Relaxed surfaces of AlRuBaSrO6 (F-43m)

Miller indices refer to the conventional cell with roughly a = 7.8 Å. A slab's termination, or an adsorbate's site, needn't be the most stable one. Unless it was free, the lattice is the bulk crystal's, which may come from another functional.

A (110) slab (4 Al, 4 Ba, 24 O, 4 Ru and 4 Sr atoms), relaxed in r2SCAN:
40
Lattice="5.5191 0 0 0 7.7891 0 0 0 26.8598" pbc="T T F"
O 1.374 0.107 7.978
O 4.145 0.107 7.978
Ru 2.76 0.045 9.105
O 2.76 5.61 9.071
Ba 0 5.927 9.084
O 2.76 2.17 9.153
Sr 0 1.749 9.366
Al 2.76 3.903 9.63
O 1.319 3.905 10.62
O 4.2 3.905 10.62
O 1.348 7.746 10.68
O 4.171 7.746 10.68
Ba 2.76 1.883 12.041
Sr 2.76 5.935 12.042
Al 0 7.753 11.998
O 0 1.923 12.05
Ru 0 3.893 12.085
O 0 5.834 12.057
O 1.4 3.876 13.434
O 4.119 3.876 13.434
O 1.36 7.77 13.426
O 4.16 7.77 13.426
O 2.76 1.94 14.804
Sr 0 2.041 14.819
Ba 0 5.777 14.819
O 2.76 5.818 14.81
Ru 2.76 7.788 14.776
Al 2.76 3.859 14.862
O 1.44 0.01 16.241
O 4.079 0.01 16.241
O 1.411 3.852 16.181
O 4.108 3.852 16.181
Al 0 0.009 17.23
Sr 2.76 5.644 17.494
O 0 6.065 17.708
O 0 1.716 17.789
Ba 2.76 2.033 17.777
Ru 0 3.94 17.756
O 1.385 4.002 18.882
O 4.134 4.002 18.882

A (110) slab (4 Al, 4 Ba, 24 O, 4 Ru and 4 Sr atoms, net moment 3.1 μB), relaxed in r2SCAN with the first 20 atoms held:
40
Lattice="5.5191 0 0 0 7.7891 0 0 0 25.4692" pbc="T T F"
O 1.369 0 10.681
O 4.15 0 10.681
O 1.391 3.895 10.66
O 4.129 3.895 10.66
Al 0 0 12.05
O 0 1.927 12.05
Ba 2.76 1.947 12.05
Ru 0 3.895 12.05
Sr 2.76 5.842 12.05
O 0 5.862 12.05
O 1.369 0 13.419
O 4.15 0 13.419
O 1.391 3.895 13.441
O 4.129 3.895 13.441
Ru 2.76 0 14.81
Sr 0 1.947 14.81
O 2.76 1.967 14.81
Al 2.76 3.895 14.81
Ba 0 5.842 14.81
O 2.76 5.822 14.81
O 1.44 0.043 8.049
O 4.079 0.043 8.049
O 1.501 3.73 8.081
O 4.018 3.73 8.081
Ba 0 5.72 8.772
Sr 0 1.961 9.048
Ru 2.76 0.016 9.219
Al 2.76 3.906 9.331
O 2.76 1.867 9.412
O 2.76 5.9 9.39
O 1.444 3.809 16.309
O 4.075 3.809 16.309
O 1.411 7.734 16.387
O 4.108 7.734 16.387
Sr 2.76 5.868 17.304
Al 0 0.024 17.468
Ru 0 4.517 17.469
Ba 2.76 1.99 17.752
O 0 1.533 18.239
O 0 6.228 18.357

A (211) slab (8 Al, 8 Ba, 48 O, 8 Ru and 8 Sr atoms), relaxed in r2SCAN with the first 24 atoms held:
80
Lattice="5.5191 0 0 0 13.5097 0 0 0 28.5407" pbc="T T F"
O 1.369 5.609 12.686
O 4.15 5.609 12.686
O 1.391 12.382 12.673
O 4.129 12.382 12.673
Ba 0 1.113 13.475
O 2.76 1.102 13.458
Al 0 4.491 13.475
Sr 0 7.868 13.475
O 2.76 7.88 13.491
Ru 0 11.246 13.475
O 1.369 3.372 14.264
O 4.15 3.372 14.264
O 1.391 10.11 14.277
O 4.129 10.11 14.277
O 0 5.602 15.05
Ru 2.76 2.236 15.066
Ba 2.76 5.614 15.066
Al 2.76 8.991 15.066
O 0 12.38 15.082
Sr 2.76 12.368 15.066
O 1.369 1.1 15.868
O 4.15 1.1 15.868
O 1.391 7.872 15.855
O 4.129 7.872 15.855
O 2.648 11.984 7.306
O 2.793 5.397 7.695
Ba 2.757 1.068 8.53
Sr 2.72 7.548 8.511
O 5.508 0.922 8.841
O 0.171 7.815 8.787
Ru 2.746 11.092 8.761
Al 2.759 4.352 9
O 4.104 10.028 9.324
O 1.415 3.265 9.419
O 4.102 3.27 9.433
O 1.242 10.36 9.604
Ba 5.511 5.627 10.112
Ru 5.516 2.166 10.246
Al 0.044 8.881 10.176
O 2.819 12.401 10.183
O 2.745 5.547 10.35
Sr 5.512 12.403 10.442
O 1.418 1.061 11.081
O 4.093 1.091 11.1
O 1.395 7.897 11.129
O 4.142 7.866 11.066
Al 2.759 0.025 11.912
O 0.01 3.378 11.877
Ru 2.761 6.746 11.905
Ba 2.759 10.085 11.912
O 5.48 10.119 11.866
Sr 2.759 3.342 11.953
Sr 0.016 3.432 16.57
O 2.753 10.116 16.642
Ba 5.516 10.129 16.612
Al 5.512 13.488 16.605
O 2.796 3.342 16.683
Ru 5.515 6.713 16.661
O 1.369 5.583 17.403
O 4.172 5.554 17.459
O 1.335 12.432 17.47
O 4.162 12.426 17.459
Sr 2.753 7.867 18.247
Ba 2.743 1.143 18.25
O 0.003 1.173 18.252
O 5.518 7.853 18.289
Ru 2.753 11.292 18.309
Al 2.715 4.697 18.384
O 1.297 3.413 18.976
O 1.346 10.179 19.111
O 4.161 10.179 19.104
O 3.98 3.457 19.343
Al 5.512 9.122 19.587
Ru 5.43 2.427 19.716
O 2.701 5.878 19.69
Sr 5.508 12.39 19.726
O 2.757 12.45 19.759
Ba 5.511 5.949 20.352
O 5.503 1.261 20.992
O 5.494 8.228 20.996

A (100) slab (4 Al, 4 Ba, 24 O, 4 Ru and 4 Sr atoms), relaxed in r2SCAN with the first 20 atoms held:
40
Lattice="5.5191 0 0 0 5.5191 0 0 0 29.4509" pbc="T T F"
Ru 0 0 11.795
O 1.391 1.391 11.795
O 4.129 1.391 11.795
Al 2.76 2.76 11.795
O 1.391 4.129 11.795
O 4.129 4.129 11.795
Ba 2.76 0 13.742
Sr 0 2.76 13.742
O 2.76 2.76 13.722
O 0 0 13.762
Al 0 0 15.689
O 1.369 1.369 15.689
O 4.15 1.369 15.689
Ru 2.76 2.76 15.689
O 1.369 4.15 15.689
O 4.15 4.15 15.689
O 0 0 17.616
Sr 2.76 0 17.636
Ba 0 2.76 17.636
O 2.76 2.76 17.656
O 1.388 1.355 7.884
O 4.131 1.355 7.884
O 1.388 4.164 7.884
O 4.131 4.164 7.884
Al 0 0 8.019
Ru 2.76 2.76 7.962
Sr 2.76 0 9.72
O 0 0 9.837
Ba 0 2.76 9.78
O 2.76 2.76 9.841
Ru 0 0 19.602
O 1.394 1.381 19.609
O 4.125 1.381 19.609
O 1.394 4.138 19.609
O 4.125 4.138 19.609
Al 2.76 2.76 19.674
Sr 0 2.76 21.303
O 2.76 2.76 21.532
O 0 0 21.555
Ba 2.76 0 21.584

A (311) slab (20 Al, 20 Ba, 120 O, 20 Ru and 20 Sr atoms), relaxed in r2SCAN with the first 76 atoms held:
200
Lattice="11.0268 0 0 5.4793 18.2893 0 0 0 27.5646" pbc="T T F"
O 1.37 2.094 12.013
O 4.152 2.097 12.012
O 6.884 2.094 12.013
O 9.665 2.097 12.012
O 2.751 6.663 12.031
Sr 5.508 6.657 12.018
O 8.264 6.663 12.031
Sr 11.021 6.657 12.018
O 4.11 11.239 12.013
O 6.892 11.242 12.012
O 9.623 11.239 12.013
O 12.405 11.242 12.012
O 5.491 15.808 12.031
Sr 8.247 15.801 12.018
O 11.004 15.808 12.031
Sr 13.761 15.801 12.018
Ru 2.762 0.838 12.606
Ru 8.276 0.838 12.606
Ru 5.502 9.983 12.606
Ru 11.015 9.983 12.606
Ba 2.757 4.164 13.194
O 5.513 4.157 13.18
Ba 8.27 4.164 13.194
O 11.027 4.157 13.18
O 4.112 8.723 13.2
O 6.894 8.726 13.199
O 9.626 8.723 13.2
O 12.407 8.726 13.199
Ba 5.496 13.308 13.194
O 8.253 13.302 13.18
Ba 11.01 13.308 13.194
O 13.766 13.302 13.18
O 6.852 17.868 13.2
O 9.634 17.871 13.199
O 12.365 17.868 13.2
O 15.147 17.871 13.199
Al 2.751 7.49 13.782
Al 8.264 7.49 13.782
Al 5.491 16.634 13.782
Al 11.004 16.634 13.782
O 2.762 1.677 14.384
Sr 5.519 1.671 14.371
O 8.276 1.677 14.384
Sr 11.033 1.671 14.371
O 4.121 6.253 14.366
O 6.903 6.256 14.364
O 9.635 6.253 14.366
O 12.416 6.256 14.364
O 5.502 10.822 14.384
Sr 8.259 10.815 14.371
O 11.015 10.822 14.384
Sr 13.772 10.815 14.371
O 6.861 15.397 14.366
O 9.643 15.4 14.364
O 12.374 15.397 14.366
O 15.156 15.4 14.364
Ru 5.513 4.996 14.959
Ru 11.027 4.996 14.959
Ru 8.253 14.141 14.959
Ru 13.766 14.141 14.959
O 2.751 8.316 15.533
Ba 5.508 8.322 15.547
O 8.264 8.316 15.533
Ba 11.021 8.322 15.547
O 5.491 17.46 15.533
Ba 8.247 17.467 15.547
O 11.004 17.46 15.533
Ba 13.761 17.467 15.547
O 1.392 3.74 15.552
O 4.124 3.737 15.553
O 6.905 3.74 15.552
O 9.637 3.737 15.553
O 4.132 12.885 15.552
O 6.863 12.882 15.553
O 9.645 12.885 15.552
O 12.377 12.882 15.553
O 5.274 0.279 6.6
O 8.014 9.424 6.6
O 6.881 2.756 6.739
O 9.621 11.901 6.739
Ru 6.384 1.222 7.44
Ru 9.124 10.367 7.44
O 7.895 0.3 8.169
O 10.634 9.445 8.169
O 2.523 0.368 8.338
Ba 5.589 4.768 8.311
O 5.262 9.512 8.338
Ba 8.329 13.913 8.311
Ba 11.018 4.839 8.425
Ba 13.758 13.983 8.425
O 2.739 4.782 8.56
O 8.295 4.824 8.588
O 5.479 13.927 8.56
O 11.035 13.969 8.588
O 5.79 2.03 9.044
O 8.53 11.175 9.044
Al 10.961 8.144 9.335
Al 5.475 8.155 9.302
Al 8.215 17.3 9.302
Al 13.701 17.289 9.335
O 6.831 7.021 9.55
O 12.359 7.085 9.474
O 9.57 16.166 9.55
O 15.099 16.23 9.474
Sr 2.583 2.368 9.601
O 4.181 6.971 9.581
O 9.641 7.034 9.578
Sr 5.323 11.513 9.601
O 6.921 16.116 9.581
O 12.381 16.178 9.578
O 11.002 2.604 9.71
O 13.742 11.749 9.71
Sr 8.391 2.528 9.798
Sr 11.131 11.673 9.798
Ru 2.768 5.741 10.166
Ru 8.244 5.767 10.191
Ru 5.507 14.885 10.166
Ru 10.984 14.912 10.191
Ba 0.032 0.029 10.722
O 4.181 4.44 10.739
Ba 2.772 9.173 10.722
O 6.921 13.585 10.739
O 8.302 0.01 10.778
O 6.811 4.463 10.752
O 12.347 4.645 10.832
Ba 8.237 9.124 10.827
O 11.042 9.154 10.778
O 9.55 13.607 10.752
O 15.086 13.79 10.832
Ba 10.977 18.268 10.827
O 9.652 4.622 10.858
O 5.522 9.054 10.903
O 12.392 13.767 10.858
O 8.261 18.199 10.903
Al 11.035 3.334 11.411
Al 13.774 12.479 11.411
Al 5.507 3.391 11.596
Al 8.246 12.536 11.596
Al 2.741 2.442 15.981
Al 5.481 11.586 15.981
Al 8.261 2.542 16.181
Al 11.001 11.687 16.181
O 6.856 1.277 16.641
Sr 2.752 5.99 16.562
O 9.595 10.422 16.641
Sr 5.492 15.135 16.562
O 9.658 1.247 16.68
O 11.205 5.829 16.721
O 5.439 5.856 16.674
O 12.398 10.392 16.68
O 8.178 15 16.674
O 13.945 14.973 16.721
O 1.427 1.396 16.825
O 4.038 1.433 16.837
O 4.166 10.541 16.825
O 6.778 10.577 16.837
Sr 8.225 5.768 17.274
Sr 10.964 14.912 17.274
Ru 5.519 0.052 17.373
Ru 11.011 0.067 17.412
Ru 8.259 9.197 17.373
Ru 13.751 9.211 17.412
O 8.232 3.146 17.884
O 12.338 7.947 17.944
O 6.802 7.999 17.94
O 9.714 8.029 17.929
O 10.972 12.291 17.884
O 9.542 17.143 17.94
O 15.078 17.092 17.944
O 12.453 17.174 17.929
O 4.195 7.994 18.015
O 6.934 17.138 18.015
Ba 5.677 3.416 18.139
Ba 8.416 12.56 18.139
Ba 10.827 3.427 18.159
Ba 13.566 12.572 18.159
Al 5.463 6.73 18.286
Al 8.202 15.875 18.286
Al 10.987 6.715 18.355
Al 13.727 15.86 18.355
Sr 8.247 0.866 18.852
O 4.035 5.531 18.905
O 9.849 5.57 18.947
Sr 10.987 10.011 18.852
O 6.775 14.676 18.905
O 12.589 14.715 18.947
Sr 2.759 0.814 18.958
O 5.547 0.926 19.021
Sr 5.498 9.959 18.958
O 8.287 10.071 19.021
O 10.942 0.896 19.054
O 6.524 5.674 19.149
O 13.682 10.04 19.054
O 9.264 14.819 19.149
Ru 2.533 4.937 19.637
Ru 5.272 14.082 19.637
O 2.34 3.174 19.721
O 5.08 12.319 19.721
O 12.21 6.054 19.758
O 14.95 15.198 19.758

A (311) slab (20 Al, 20 Ba, 120 O, 20 Ru and 20 Sr atoms, net moment 1.8 μB), relaxed in r2SCAN with the first 76 atoms held:
200
Lattice="11.0268 0 0 5.4793 18.2893 0 0 0 27.5646" pbc="T T F"
O 1.37 2.094 12.013
O 4.152 2.097 12.012
O 6.884 2.094 12.013
O 9.665 2.097 12.012
O 2.751 6.663 12.031
Sr 5.508 6.657 12.018
O 8.264 6.663 12.031
Sr 11.021 6.657 12.018
O 4.11 11.239 12.013
O 6.892 11.242 12.012
O 9.623 11.239 12.013
O 12.405 11.242 12.012
O 5.491 15.808 12.031
Sr 8.247 15.801 12.018
O 11.004 15.808 12.031
Sr 13.761 15.801 12.018
Ru 2.762 0.838 12.606
Ru 8.276 0.838 12.606
Ru 5.502 9.983 12.606
Ru 11.015 9.983 12.606
Ba 2.757 4.164 13.194
O 5.513 4.157 13.18
Ba 8.27 4.164 13.194
O 11.027 4.157 13.18
O 4.112 8.723 13.2
O 6.894 8.726 13.199
O 9.626 8.723 13.2
O 12.407 8.726 13.199
Ba 5.496 13.308 13.194
O 8.253 13.302 13.18
Ba 11.01 13.308 13.194
O 13.766 13.302 13.18
O 6.852 17.868 13.2
O 9.634 17.871 13.199
O 12.365 17.868 13.2
O 15.147 17.871 13.199
Al 2.751 7.49 13.782
Al 8.264 7.49 13.782
Al 5.491 16.634 13.782
Al 11.004 16.634 13.782
O 2.762 1.677 14.384
Sr 5.519 1.671 14.371
O 8.276 1.677 14.384
Sr 11.033 1.671 14.371
O 4.121 6.253 14.366
O 6.903 6.256 14.364
O 9.635 6.253 14.366
O 12.416 6.256 14.364
O 5.502 10.822 14.384
Sr 8.259 10.815 14.371
O 11.015 10.822 14.384
Sr 13.772 10.815 14.371
O 6.861 15.397 14.366
O 9.643 15.4 14.364
O 12.374 15.397 14.366
O 15.156 15.4 14.364
Ru 5.513 4.996 14.959
Ru 11.027 4.996 14.959
Ru 8.253 14.141 14.959
Ru 13.766 14.141 14.959
O 2.751 8.316 15.533
Ba 5.508 8.322 15.547
O 8.264 8.316 15.533
Ba 11.021 8.322 15.547
O 5.491 17.46 15.533
Ba 8.247 17.467 15.547
O 11.004 17.46 15.533
Ba 13.761 17.467 15.547
O 1.392 3.74 15.552
O 4.124 3.737 15.553
O 6.905 3.74 15.552
O 9.637 3.737 15.553
O 4.132 12.885 15.552
O 6.863 12.882 15.553
O 9.645 12.885 15.552
O 12.377 12.882 15.553
O 5.281 0.285 6.59
O 8.021 9.43 6.59
O 6.892 2.749 6.732
O 9.632 11.894 6.732
Ru 6.394 1.218 7.436
Ru 9.134 10.362 7.436
O 7.901 0.294 8.159
O 10.641 9.438 8.159
O 2.527 0.368 8.336
Ba 5.589 4.772 8.314
O 5.267 9.512 8.336
Ba 8.329 13.916 8.314
Ba 11.018 4.839 8.426
Ba 13.758 13.984 8.426
O 2.74 4.781 8.559
O 8.295 4.824 8.587
O 5.48 13.926 8.559
O 11.034 13.969 8.587
O 5.795 2.02 9.033
O 8.534 11.165 9.033
Al 10.962 8.143 9.335
Al 5.475 8.156 9.302
Al 8.215 17.301 9.302
Al 13.702 17.288 9.335
O 6.83 7.021 9.549
O 12.36 7.085 9.475
O 9.57 16.166 9.549
O 15.1 16.229 9.475
Sr 2.58 2.367 9.6
O 4.181 6.971 9.579
O 9.642 7.035 9.577
Sr 5.32 11.511 9.6
O 6.921 16.116 9.579
O 12.381 16.179 9.577
O 11.002 2.603 9.709
O 13.742 11.748 9.709
Sr 8.394 2.53 9.8
Sr 11.134 11.675 9.8
Ru 2.768 5.74 10.165
Ru 8.244 5.767 10.19
Ru 5.507 14.885 10.165
Ru 10.984 14.912 10.19
Ba 0.033 0.027 10.725
O 4.182 4.439 10.737
Ba 2.772 9.172 10.725
O 6.922 13.583 10.737
O 8.301 0.013 10.774
O 6.81 4.46 10.751
O 12.347 4.644 10.832
Ba 8.235 9.122 10.829
O 11.041 9.158 10.774
O 9.55 13.604 10.751
O 15.087 13.789 10.832
Ba 10.975 18.267 10.829
O 9.654 4.622 10.858
O 5.521 9.054 10.902
O 12.394 13.766 10.858
O 8.26 18.198 10.902
Al 11.036 3.334 11.41
Al 13.775 12.479 11.41
Al 5.506 3.392 11.598
Al 8.245 12.537 11.598
Al 2.745 2.442 15.982
Al 5.485 11.587 15.982
Al 8.258 2.534 16.181
Al 10.998 11.678 16.181
O 6.867 1.274 16.641
Sr 2.757 5.994 16.569
O 9.606 10.418 16.641
Sr 5.497 15.139 16.569
O 9.668 1.249 16.676
O 11.2 5.826 16.727
O 5.426 5.855 16.672
O 12.408 10.394 16.676
O 8.165 15 16.672
O 13.94 14.97 16.727
O 1.43 1.402 16.827
O 4.044 1.433 16.832
O 4.169 10.546 16.827
O 6.784 10.578 16.832
Sr 8.221 5.772 17.202
Sr 10.961 14.917 17.202
Ru 5.517 0.057 17.374
Ru 11.017 0.066 17.412
Ru 8.256 9.201 17.374
Ru 13.757 9.211 17.412
O 8.244 3.14 17.882
O 6.798 8.01 17.939
O 9.717 8.024 17.936
O 12.342 7.952 17.941
O 10.984 12.285 17.882
O 15.081 17.096 17.941
O 9.537 17.155 17.939
O 12.456 17.168 17.936
O 4.2 7.991 18.009
O 6.94 17.136 18.009
Ba 5.686 3.427 18.154
Ba 10.819 3.426 18.155
Ba 8.426 12.571 18.154
Ba 13.558 12.57 18.155
Al 5.483 6.723 18.294
Al 10.982 6.721 18.345
Al 8.223 15.867 18.294
Al 13.721 15.865 18.345
Sr 8.246 0.864 18.849
Sr 10.986 10.008 18.849
O 9.815 5.582 18.945
O 12.554 14.726 18.945
Sr 2.764 0.814 18.955
O 5.55 0.926 19.023
O 4.058 5.573 18.971
Sr 5.504 9.958 18.955
O 8.29 10.071 19.023
O 6.798 14.718 18.971
O 10.948 0.901 19.051
O 6.583 5.649 19.084
O 13.688 10.046 19.051
O 9.323 14.794 19.084
Ru 2.536 4.939 19.623
Ru 5.276 14.084 19.623
O 2.377 3.172 19.692
O 12.184 6.029 19.711
O 5.116 12.317 19.692
O 14.923 15.174 19.711
